Relaxed structures: R-3m LiRhO2(10-14) on Fm-3m GeTe(100)

2 cells of LiRhO2(10-14) on 2 of GeTe(100), with [1-210] along [001]; the film is strained by +2.0% and −2.0% in the plane and +0.2% along its normal. The learned potential PET-MAD placed the film on the substrate, for up to three pairs of terminations. DFT then relaxed up to 6 Å on each side of the interface, with the rest of the substrate held and the rest of the film rigid, and the same atoms of each slab alone.

The strained slab of R-3m LiRhO2(10-14) alone (18 Li, 36 O and 18 Rh atoms), relaxed in r2SCAN+rVV10:
72
Lattice="4.2036 4.2036 0 -4.2036 4.2036 0 0 0 30.24" pbc="T T F"
Rh -3.856 4.13 6.694
O -1.847 4.223 6.722
Rh -1.754 6.232 6.694
O 0.255 6.325 6.722
O 0.354 2.022 6.769
Li -1.851 2.142 6.755
O 2.455 4.123 6.769
Li 0.252 4.245 6.755
O -4.012 4.287 8.662
O -1.91 6.388 8.661
Rh 0.254 2.123 8.793
Li -1.829 4.205 8.751
Rh 2.356 4.225 8.793
Li 0.272 6.307 8.752
O -1.793 2.068 8.878
O 0.309 4.17 8.878
Rh -1.942 2.218 10.916
O 0.115 2.263 10.882
Rh 0.16 4.319 10.916
O 2.216 4.365 10.882
Li 0.131 0.144 10.982
Li 2.232 2.246 10.982
O -1.902 4.279 10.963
O 0.2 6.381 10.963
Li 0.072 2.307 13.018
O -2.077 2.353 12.965
Rh -2.031 4.408 13.017
Li 2.173 4.409 13.018
O 0.025 4.455 12.965
Rh 0.071 6.51 13.017
O 0.114 0.162 13.067
O 2.216 2.264 13.067
Rh -0.018 0.293 15.122
Li -2.119 2.396 15.123
Rh 2.084 2.395 15.122
O -2.165 4.543 15.071
Li -0.017 4.498 15.123
O -0.064 6.645 15.071
O 0.026 2.353 15.172
O 2.128 4.454 15.172
O -0.152 0.428 17.176
Rh -0.106 2.483 17.227
O 1.95 2.53 17.176
Li -2.207 4.586 17.228
Rh 1.996 4.585 17.227
Li -0.105 6.688 17.228
O -2.164 2.441 17.277
O -0.063 4.543 17.277
Li -0.18 0.446 19.256
Li 1.922 2.547 19.256
Rh -2.294 2.57 19.321
O -0.234 2.611 19.284
O -2.251 4.63 19.335
Rh -0.192 4.671 19.321
O 1.868 4.713 19.284
O -0.149 6.731 19.335
O -2.443 2.717 21.36
Rh -2.391 4.765 21.424
O -0.341 4.818 21.36
Rh -0.289 6.867 21.424
O -0.229 0.503 21.55
O 1.873 2.605 21.55
Li -0.316 2.682 21.481
Li 1.786 4.784 21.481
Rh -0.366 0.633 23.525
Li -2.358 2.648 23.484
O -0.289 2.658 23.482
Rh 1.736 2.735 23.525
Li -0.256 4.75 23.484
O 1.813 4.759 23.482
O -2.488 4.854 23.465
O -0.386 6.956 23.465
